Relaxed surfaces of MnNbN (P4/nmm)

Miller indices refer to the conventional cell with roughly a = 3.0 Å, c = 7.3 Å. A slab's termination, or an adsorbate's site, needn't be the most stable one. Unless it was free, the lattice is the bulk crystal's, which may come from another functional.

A (001) slab (8 Mn, 8 N and 8 Nb atoms), relaxed in PBEsol:
24
Lattice="4.2366 0 0 0 4.253 0 0 0 27.1129" pbc="T T F"
N 0 1.063 7.396
N 2.118 3.19 7.396
Nb 2.118 1.063 7.682
Nb 0 3.19 7.682
Mn 0 1.063 9.371
Mn 2.118 3.19 9.371
Mn 2.118 1.063 10.601
Mn 0 3.19 10.601
Nb 0 1.063 12.302
Nb 2.118 3.19 12.302
N 2.118 1.063 12.553
N 0 3.19 12.553
N 0 1.063 14.56
N 2.118 3.19 14.56
Nb 2.118 1.063 14.811
Nb 0 3.19 14.811
Mn 0 1.063 16.512
Mn 2.118 3.19 16.512
Mn 2.118 1.063 17.742
Mn 0 3.19 17.742
Nb 0 1.063 19.431
Nb 2.118 3.19 19.431
N 2.118 1.063 19.717
N 0 3.19 19.717
